Relaxed structures: WSeS on ZrSe2

In the stack, the two sheets are strained by up to about 3% to share a cell.

The stack (S4Se10W4Zr3), relaxed in r2SCAN+rVV10:
21
Lattice="6.5258 0 0 -3.2629 5.6515 0 0 0 23.7594" pbc="T T F"
Se -1.087 1.884 6.986
Se 2.175 3.769 6.986
Se -1.088 5.65 6.985
Zr 0 0 8.569
Zr 3.263 1.884 8.565
Zr 0 3.768 8.567
Se 4.347 0.002 10.146
Se 1.092 1.883 10.141
Se 4.349 3.767 10.148
S 0.305 2.055 13.544
S 3.572 2.053 13.533
S -1.319 4.883 13.536
S 1.944 4.876 13.539
W 0.311 0.17 15.059
W 3.574 0.17 15.058
W -1.324 2.997 15.059
W 1.941 2.994 15.059
Se 0.309 2.054 16.752
Se 3.573 2.054 16.751
Se -1.321 4.88 16.751
Se 1.942 4.879 16.751
